Relaxed structures from a DFT study of Hf on Ge's site at the 30° Shockley partial in Ge (Fd-3m)

They can include metastable forms and reference structures, such as a clean host or a free molecule. Learned potentials proposed many of the starting structures, and made any amorphous part.

The defect in the dipole's cell (Ge575Hf), relaxed in r2SCAN:
576
Lattice="21.4749 -19.7064 0.976 20.3655 19.7064 -0.8394 0 0 16.0607" pbc="T T T"
Ge 12.512 9.431 -0.333
Ge 28.785 10.21 -0.257
Ge 17.218 6.147 -0.16
Ge 26.49 6.964 -0.188
Ge 26.47 9.41 -0.198
Ge 14.85 10.247 -0.212
Ge 14.877 12.72 -0.187
Ge 21.91 2.858 -0.059
Ge 17.269 3.688 -0.091
Ge 24.204 3.687 -0.091
Ge 24.181 6.14 -0.134
Ge 19.539 6.96 -0.131
Ge 19.522 9.418 -0.147
Ge 21.843 10.233 -0.143
Ge 21.853 12.691 -0.113
Ge 17.22 13.521 -0.122
Ge 24.169 13.508 -0.141
Ge 24.207 15.965 -0.075
Ge 17.282 15.982 -0.044
Ge 19.624 16.809 -0.022
Ge 19.736 -0.419 0.088
Ge 15.193 0.401 0.074
Ge 22.033 0.404 0.066
Ge 12.931 -0.438 0.154
Ge 12.967 -2.911 0.287
Ge 26.889 -2.854 0.272
Ge 29.329 -6.937 0.429
Ge 10.748 -6.319 0.46
Ge 31.661 -6.071 0.533
Ge 10.74 -3.911 0.459
Ge 31.654 -3.569 0.474
Ge 8.417 -7.057 0.595
Ge 6.145 -2.904 0.704
Ge 34.016 -2.778 0.881
Ge 6.207 -0.417 0.879
Ge 3.952 0.425 0.976
Ge 41.302 -0.425 1.109
Ge 39.02 0.424 1.168
Ge 4.243 2.884 1.202
Ge 34.251 -0.305 1.347
Ge 6.609 3.687 1.282
Ge 34.741 3.785 1.374
Ge 6.653 6.156 1.369
Ge 32.422 3.25 1.482
Ge 34.62 6.217 1.523
Ge 9 6.945 1.582
Ge 11.346 10.282 1.644
Ge 13.709 6.139 1.749
Ge 30.016 6.899 1.742
Ge 29.961 9.361 1.715
Ge 9.6 -0.664 1.795
Ge 11.433 2.807 1.755
Ge 13.75 3.671 1.834
Ge 27.641 3.72 1.828
Ge 27.672 6.167 1.802
Ge 16.036 6.964 1.831
Ge 16.026 9.429 1.809
Ge 25.313 10.22 1.822
Ge 25.314 12.669 1.845
Ge 18.446 2.86 1.941
Ge 25.366 2.862 1.907
Ge 20.756 3.68 1.946
Ge 20.706 6.136 1.885
Ge 23.019 6.953 1.875
Ge 23 9.407 1.86
Ge 18.356 10.239 1.857
Ge 18.374 12.701 1.888
Ge 20.702 13.517 1.904
Ge 25.541 0.41 2.022
Ge 20.755 15.976 1.977
Ge 23.079 16.804 1.957
Ge 16.279 -0.426 2.135
Ge 23.242 -0.419 2.063
Ge 30.095 -0.333 2.058
Ge 11.747 0.378 2.133
Ge 18.577 0.405 2.094
Ge 18.783 -16.81 2.184
Ge 21.105 -15.982 2.168
Ge 21.15 -13.523 2.242
Ge 21.063 -3.691 2.21
Ge 16.415 -2.884 2.225
Ge 23.374 -2.872 2.217
Ge 16.553 -12.675 2.29
Ge 23.476 -12.705 2.261
Ge 16.536 -10.232 2.325
Ge 23.488 -10.242 2.295
Ge 18.845 -9.416 2.288
Ge 25.817 -9.425 2.345
Ge 18.814 -6.964 2.277
Ge 25.803 -6.959 2.326
Ge 14.168 -6.182 2.345
Ge 21.126 -6.146 2.269
Ge 14.124 -3.725 2.291
Ge 28.087 -3.658 2.327
Ge 28.131 -6.129 2.408
Ge 9.583 -3.022 2.433
Ge 30.407 -2.778 2.414
Ge 32.233 0.778 2.359
Ge 30.495 -10.272 2.513
Ge 11.894 -9.492 2.456
Ge 11.88 -7.049 2.479
Ge 32.84 -6.934 2.575
Ge 7.259 -6.235 2.614
Ge 7.28 -3.794 2.655
Ge 35.185 -6.136 2.78
Ge 7.581 0.369 2.803
Ge 35.227 -3.658 2.865
Ge 37.607 -2.886 2.946
Ge 2.836 -0.429 2.977
Ge 0.555 0.418 3.036
Ge 37.899 -0.429 3.167
Ge 35.645 0.427 3.264
Ge 7.806 2.82 3.271
Ge 35.712 2.902 3.421
Ge 33.374 6.914 3.545
Ge 10.177 6.083 3.625
Hf 31.151 3.101 3.67
Ge 10.174 3.584 3.687
Ge 31.141 5.842 3.671
Ge 12.51 6.944 3.728
Ge 12.513 9.431 3.681
Ge 28.799 10.2 3.73
Ge 26.503 6.955 3.827
Ge 26.479 9.405 3.815
Ge 14.848 10.254 3.801
Ge 14.868 12.73 3.826
Ge 14.943 2.851 3.886
Ge 28.603 2.963 3.933
Ge 17.262 3.679 3.926
Ge 24.236 3.683 3.937
Ge 17.212 6.141 3.856
Ge 24.192 6.138 3.88
Ge 19.535 6.956 3.884
Ge 19.522 9.416 3.866
Ge 21.843 10.232 3.87
Ge 21.859 12.691 3.898
Ge 17.212 13.524 3.897
Ge 24.179 13.509 3.869
Ge 24.228 15.968 3.933
Ge 28.852 0.47 4.019
Ge 21.935 2.859 3.963
Ge 17.268 15.985 3.979
Ge 19.608 16.809 3.999
Ge 19.783 -0.42 4.091
Ge 26.615 -0.426 4.088
Ge 15.068 0.397 4.123
Ge 22.081 0.404 4.069
Ge 22.235 -16.816 4.167
Ge 17.653 -15.971 4.22
Ge 24.573 -15.986 4.193
Ge 17.585 -3.708 4.232
Ge 24.548 -3.702 4.25
Ge 19.887 -2.877 4.206
Ge 12.763 -0.464 4.231
Ge 17.683 -13.515 4.285
Ge 24.628 -13.524 4.273
Ge 19.998 -12.7 4.261
Ge 26.966 -12.712 4.342
Ge 19.998 -10.243 4.293
Ge 15.35 -9.461 4.344
Ge 22.317 -9.428 4.299
Ge 15.335 -7.003 4.338
Ge 22.29 -6.971 4.286
Ge 17.64 -6.166 4.286
Ge 24.61 -6.157 4.317
Ge 12.968 -2.914 4.307
Ge 26.86 -2.868 4.295
Ge 13.052 -10.341 4.42
Ge 26.99 -10.24 4.367
Ge 29.334 -6.938 4.443
Ge 29.328 -9.423 4.491
Ge 10.7 -6.193 4.48
Ge 31.671 -6.08 4.544
Ge 10.683 -3.728 4.489
Ge 31.68 -3.583 4.482
Ge 8.412 -7.053 4.598
Ge 6.189 -2.935 4.707
Ge 6.404 -0.467 4.823
Ge 34.061 -2.825 4.879
Ge 4.105 0.405 4.939
Ge 32.298 0.732 5.023
Ge 34.435 -0.38 5.234
Ge 41.232 -0.425 5.167
Ge 38.947 0.421 5.241
Ge 4.265 2.875 5.204
Ge 6.624 3.678 5.276
Ge 6.663 6.15 5.373
Ge 34.675 3.795 5.494
Ge 34.601 6.228 5.531
Ge 9.006 6.943 5.591
Ge 30.002 6.894 5.642
Ge 29.954 9.355 5.709
Ge 11.346 10.28 5.659
Ge 11.403 2.789 5.783
Ge 13.698 6.126 5.768
Ge 27.663 6.168 5.842
Ge 16.028 6.956 5.845
Ge 16.023 9.424 5.819
Ge 25.312 10.216 5.832
Ge 30.237 -0.33 5.938
Ge 32.385 3.117 5.876
Ge 13.733 3.653 5.853
Ge 20.707 6.137 5.898
Ge 23.02 6.952 5.886
Ge 22.999 9.406 5.873
Ge 18.355 10.234 5.87
Ge 18.378 12.696 5.898
Ge 25.308 12.665 5.864
Ge 20.706 13.515 5.913
Ge 18.451 2.861 5.953
Ge 25.32 2.86 5.999
Ge 20.759 3.68 5.959
Ge 27.574 3.726 5.967
Ge 20.763 15.974 5.983
Ge 23.09 16.805 5.961
Ge 16.317 -0.428 6.1
Ge 23.207 -0.426 6.115
Ge 18.605 0.406 6.076
Ge 25.492 0.408 6.093
Ge 18.773 -16.813 6.21
Ge 21.097 -15.982 6.189
Ge 21.056 -3.696 6.229
Ge 16.419 -2.886 6.231
Ge 23.364 -2.878 6.236
Ge 21.145 -13.522 6.263
Ge 16.544 -12.682 6.31
Ge 23.47 -12.7 6.281
Ge 16.53 -10.236 6.342
Ge 23.487 -10.238 6.312
Ge 18.841 -9.42 6.306
Ge 18.808 -6.968 6.298
Ge 25.807 -6.955 6.34
Ge 14.172 -6.187 6.349
Ge 21.12 -6.151 6.287
Ge 14.13 -3.73 6.31
Ge 28.1 -3.65 6.337
Ge 11.572 0.351 6.255
Ge 11.89 -9.504 6.425
Ge 25.817 -9.421 6.363
Ge 11.883 -7.061 6.433
Ge 28.139 -6.124 6.42
Ge 30.434 -2.776 6.405
Ge 30.496 -10.275 6.527
Ge 32.837 -6.938 6.595
Ge 7.251 -6.242 6.626
Ge 9.55 -3.011 6.578
Ge 7.257 -3.803 6.7
Ge 35.18 -6.142 6.806
Ge 35.224 -3.669 6.9
Ge 2.904 -0.427 6.932
Ge 7.396 0.408 6.925
Ge 37.591 -2.881 6.973
Ge 0.62 0.417 7.004
Ge 37.747 -0.413 7.232
Ge 9.53 -0.658 7.254
Ge 35.446 0.457 7.349
Ge 7.772 2.842 7.302
Ge 35.718 2.911 7.484
Ge 10.169 6.087 7.644
Ge 33.431 7.002 7.572
Ge 10.156 3.59 7.707
Ge 31.121 6.187 7.7
Ge 12.505 6.944 7.743
Ge 12.513 9.429 7.695
Ge 28.784 10.209 7.72
Ge 31.124 3.738 7.842
Ge 26.485 6.966 7.847
Ge 26.469 9.411 7.834
Ge 14.851 10.245 7.815
Ge 14.878 12.716 7.838
Ge 14.958 2.851 7.897
Ge 28.841 2.895 7.9
Ge 17.269 3.689 7.939
Ge 17.217 6.149 7.87
Ge 24.178 6.14 7.9
Ge 19.539 6.96 7.899
Ge 19.522 9.418 7.882
Ge 21.843 10.233 7.885
Ge 21.852 12.691 7.915
Ge 17.221 13.52 7.906
Ge 24.169 13.508 7.885
Ge 29.049 0.453 7.972
Ge 21.896 2.857 7.998
Ge 24.184 3.687 7.988
Ge 17.285 15.981 7.984
Ge 24.207 15.965 7.952
Ge 19.626 16.808 8.007
Ge 19.734 -0.421 8.121
Ge 26.745 -0.409 8.071
Ge 15.194 0.401 8.104
Ge 22.03 0.402 8.101
Ge 22.251 -16.817 8.173
Ge 24.587 -15.99 8.196
Ge 19.88 -2.876 8.224
Ge 12.932 -0.438 8.182
Ge 17.665 -15.98 8.254
Ge 17.675 -13.522 8.306
Ge 24.636 -13.527 8.281
Ge 19.992 -12.701 8.28
Ge 19.999 -10.243 8.309
Ge 22.319 -9.424 8.316
Ge 22.298 -6.965 8.3
Ge 17.636 -6.154 8.304
Ge 24.62 -6.147 8.33
Ge 17.579 -3.699 8.25
Ge 24.561 -3.688 8.262
Ge 12.967 -2.912 8.313
Ge 26.883 -2.859 8.305
Ge 26.974 -12.721 8.351
Ge 13.049 -10.258 8.438
Ge 26.992 -10.248 8.381
Ge 15.359 -9.436 8.361
Ge 15.331 -6.986 8.356
Ge 29.327 -9.428 8.505
Ge 29.329 -6.942 8.459
Ge 10.749 -6.322 8.479
Ge 10.74 -3.912 8.483
Ge 31.666 -3.581 8.5
Ge 8.416 -7.058 8.598
Ge 31.662 -6.08 8.56
Ge 6.145 -2.905 8.728
Ge 34.04 -2.825 8.909
Ge 6.207 -0.418 8.906
Ge 3.953 0.425 9.004
Ge 41.302 -0.426 9.137
Ge 39.019 0.419 9.197
Ge 4.249 2.883 9.227
Ge 6.614 3.685 9.309
Ge 34.266 -0.378 9.371
Ge 6.655 6.154 9.399
Ge 34.575 3.773 9.508
Ge 34.59 6.21 9.559
Ge 9.001 6.943 9.611
Ge 29.949 7.025 9.706
Ge 29.938 9.457 9.725
Ge 11.347 10.277 9.674
Ge 9.601 -0.665 9.82
Ge 11.432 2.807 9.783
Ge 32.275 2.996 9.809
Ge 13.708 6.14 9.779
Ge 27.659 6.162 9.842
Ge 16.024 9.432 9.84
Ge 25.311 10.226 9.85
Ge 13.748 3.672 9.863
Ge 27.691 3.708 9.913
Ge 20.703 6.139 9.918
Ge 16.035 6.966 9.861
Ge 23.017 6.957 9.907
Ge 22.998 9.411 9.891
Ge 18.356 10.24 9.887
Ge 18.374 12.701 9.918
Ge 25.313 12.674 9.874
Ge 20.702 13.517 9.933
Ge 18.435 2.862 9.978
Ge 25.398 2.87 9.972
Ge 20.741 3.683 9.99
Ge 20.757 15.975 10.007
Ge 23.081 16.802 9.986
Ge 23.242 -0.417 10.098
Ge 30.083 -0.388 10.059
Ge 18.577 0.407 10.126
Ge 25.54 0.415 10.06
Ge 18.804 -16.817 10.226
Ge 21.12 -15.985 10.202
Ge 21.063 -3.691 10.241
Ge 23.375 -2.87 10.248
Ge 16.279 -0.423 10.166
Ge 11.746 0.377 10.161
Ge 21.152 -13.526 10.274
Ge 16.534 -12.688 10.328
Ge 23.477 -12.707 10.293
Ge 23.487 -10.245 10.326
Ge 18.839 -9.42 10.319
Ge 18.812 -6.966 10.308
Ge 21.125 -6.147 10.299
Ge 14.125 -3.717 10.321
Ge 16.416 -2.879 10.256
Ge 16.528 -10.239 10.357
Ge 25.815 -9.43 10.376
Ge 25.799 -6.966 10.356
Ge 14.171 -6.171 10.373
Ge 28.127 -6.142 10.438
Ge 28.081 -3.676 10.355
Ge 30.401 -2.814 10.435
Ge 32.241 0.632 10.39
Ge 30.495 -10.275 10.543
Ge 11.896 -9.466 10.478
Ge 11.881 -7.029 10.505
Ge 9.584 -3.024 10.458
Ge 32.842 -6.941 10.605
Ge 7.26 -6.236 10.628
Ge 7.28 -3.795 10.677
Ge 35.192 -6.157 10.813
Ge 7.582 0.366 10.832
Ge 35.241 -3.691 10.897
Ge 37.612 -2.893 10.976
Ge 2.839 -0.431 11.006
Ge 0.558 0.416 11.065
Ge 37.902 -0.435 11.197
Ge 35.647 0.408 11.29
Ge 7.806 2.817 11.301
Ge 35.722 2.892 11.452
Ge 33.434 7.014 11.586
Ge 10.174 3.582 11.718
Ge 31.097 3.901 11.724
Ge 10.177 6.081 11.656
Ge 31.093 6.303 11.717
Ge 12.513 9.431 11.714
Ge 12.509 6.944 11.759
Ge 26.474 9.42 11.847
Ge 28.782 10.243 11.762
Ge 14.848 10.252 11.837
Ge 14.935 2.853 11.917
Ge 28.867 2.9 11.909
Ge 17.209 6.144 11.887
Ge 24.191 6.143 11.911
Ge 19.533 6.96 11.915
Ge 26.497 6.97 11.857
Ge 19.52 9.419 11.898
Ge 21.842 10.236 11.901
Ge 14.869 12.727 11.866
Ge 21.86 12.694 11.929
Ge 17.214 13.522 11.93
Ge 24.18 13.511 11.9
Ge 28.903 0.43 12.041
Ge 21.937 2.864 11.998
Ge 17.251 3.682 11.959
Ge 24.239 3.688 11.975
Ge 17.271 15.982 12.01
Ge 24.229 15.969 11.964
Ge 19.611 16.807 12.03
Ge 19.788 -0.414 12.123
Ge 26.637 -0.408 12.118
Ge 22.085 0.409 12.103
Ge 22.259 -16.82 12.192
Ge 17.659 -15.975 12.243
Ge 24.589 -15.988 12.221
Ge 19.892 -2.869 12.237
Ge 15.066 0.4 12.153
Ge 17.685 -13.52 12.314
Ge 24.633 -13.526 12.303
Ge 19.999 -12.7 12.29
Ge 19.999 -10.242 12.323
Ge 22.319 -9.424 12.329
Ge 22.294 -6.966 12.316
Ge 17.65 -6.151 12.317
Ge 24.615 -6.151 12.346
Ge 17.591 -3.697 12.263
Ge 24.557 -3.692 12.279
Ge 12.968 -2.908 12.337
Ge 26.871 -2.857 12.321
Ge 12.761 -0.461 12.262
Ge 26.969 -12.713 12.372
Ge 26.991 -10.242 12.398
Ge 15.37 -9.424 12.374
Ge 15.345 -6.975 12.368
Ge 13.069 -10.263 12.454
Ge 29.329 -9.426 12.521
Ge 29.335 -6.942 12.473
Ge 10.7 -6.182 12.511
Ge 10.682 -3.719 12.52
Ge 31.686 -3.59 12.509
Ge 8.403 -7.021 12.629
Ge 31.673 -6.085 12.572
Ge 6.192 -2.943 12.737
Ge 34.079 -2.847 12.903
Ge 6.407 -0.472 12.854
Ge 32.315 0.624 12.947
Ge 4.107 0.401 12.97
Ge 41.238 -0.428 13.198
Ge 4.27 2.872 13.237
Ge 34.46 -0.416 13.272
Ge 38.955 0.417 13.267
Ge 6.627 3.677 13.308
Ge 6.664 6.15 13.404
Ge 34.607 3.787 13.47
Ge 32.315 2.982 13.567
Ge 34.601 6.221 13.564
Ge 9.006 6.943 13.622
Ge 11.346 10.283 13.692
Ge 11.4 2.789 13.816
Ge 13.697 6.127 13.8
Ge 29.948 7.034 13.756
Ge 29.939 9.462 13.763
Ge 13.729 3.653 13.887
Ge 27.699 3.711 13.913
Ge 20.707 6.14 13.928
Ge 27.659 6.165 13.86
Ge 16.027 6.956 13.878
Ge 23.02 6.956 13.917
Ge 16.023 9.424 13.854
Ge 22.998 9.409 13.905
Ge 18.355 10.235 13.902
Ge 25.31 10.223 13.867
Ge 18.379 12.697 13.931
Ge 25.307 12.67 13.897
Ge 20.707 13.516 13.946
Ge 30.266 -0.357 13.966
Ge 18.444 2.863 13.98
Ge 25.404 2.873 13.989
Ge 20.75 3.683 13.984
Ge 20.764 15.975 14.016
Ge 23.091 16.805 13.993
Ge 16.317 -0.424 14.13
Ge 23.222 -0.415 14.146
Ge 18.605 0.409 14.106
Ge 25.513 0.418 14.122
Ge 18.81 -16.818 14.213
Ge 21.122 -15.982 14.206
Ge 21.151 -13.522 14.288
Ge 16.543 -12.682 14.334
Ge 23.474 -12.699 14.309
Ge 23.489 -10.237 14.341
Ge 18.843 -9.417 14.336
Ge 18.812 -6.964 14.328
Ge 21.124 -6.146 14.317
Ge 14.132 -3.719 14.341
Ge 21.063 -3.689 14.259
Ge 16.422 -2.88 14.262
Ge 23.373 -2.869 14.266
Ge 11.571 0.351 14.287
Ge 16.532 -10.234 14.371
Ge 25.818 -9.421 14.392
Ge 25.807 -6.955 14.37
Ge 14.178 -6.172 14.381
Ge 28.139 -6.127 14.448
Ge 28.099 -3.655 14.364
Ge 30.431 -2.792 14.432
Ge 11.899 -9.47 14.47
Ge 11.887 -7.035 14.47
Ge 30.496 -10.274 14.558
Ge 32.836 -6.933 14.628
Ge 9.55 -3.011 14.613
Ge 7.253 -6.243 14.673
Ge 7.258 -3.803 14.739
Ge 35.179 -6.137 14.846
Ge 35.219 -3.659 14.943
Ge 37.591 -2.882 15.004
Ge 2.905 -0.427 14.964
Ge 0.621 0.417 15.035
Ge 7.394 0.406 14.957
Ge 9.529 -0.658 15.289
Ge 37.76 -0.417 15.266
Ge 7.769 2.841 15.337
Ge 35.465 0.462 15.363
Ge 35.768 2.911 15.402
Ge 31.157 3.723 15.58
Ge 33.439 7.001 15.6
Ge 10.154 3.59 15.741
Ge 10.168 6.087 15.676
Ge 31.131 6.178 15.705
Ge 12.504 6.945 15.776
Ge 14.957 2.851 15.929
Ge 28.879 2.902 15.913
Ge 29.08 0.461 15.995
Ge 26.768 -0.402 16.101
Ge 22.25 -16.817 16.204
Ge 17.698 -15.974 16.232
Ge 24.587 -15.99 16.228
Ge 17.685 -13.517 16.325
Ge 24.636 -13.527 16.311
Ge 20 -12.697 16.304
Ge 20.003 -10.239 16.338
Ge 22.322 -9.42 16.345
Ge 22.301 -6.961 16.331
Ge 17.638 -6.153 16.334
Ge 17.581 -3.697 16.28
Ge 24.566 -3.683 16.292
Ge 19.882 -2.874 16.253
Ge 26.974 -12.72 16.382
Ge 26.992 -10.246 16.411
Ge 15.362 -9.434 16.39
Ge 15.333 -6.984 16.386
Ge 24.624 -6.143 16.36
Ge 13.053 -10.258 16.473
Ge 29.327 -9.424 16.536
